Relaxed crystal structures

Zr5N6 (C2/m), relaxed in PBEsol:
{"group": "C2/m", "cell": {"a": 5.549, "b": 9.587, "c": 5.523, "beta": 109.35}, "sites": [["Zr", "2a", 0, 0, 0], ["Zr", "4g", 0, 0.3397, 0], ["Zr", "4h", 0, 0.1674, 0.5], ["N", "4i", 0.2371, 0, 0.7554], ["N", "8j", 0.2382, 0.1741, 0.2404]]}

Hf3SnC (Cmcm), relaxed in PBEsol:
{"group": "Cmcm", "cell": {"a": 3.369, "b": 11.775, "c": 8.977}, "sites": [["Hf", "4c", 0, 0.0376, 0.25], ["Hf", "8f", 0, 0.3773, 0.042], ["Sn", "4c", 0, 0.7458, 0.25], ["C", "4a", 0, 0, 0]]}
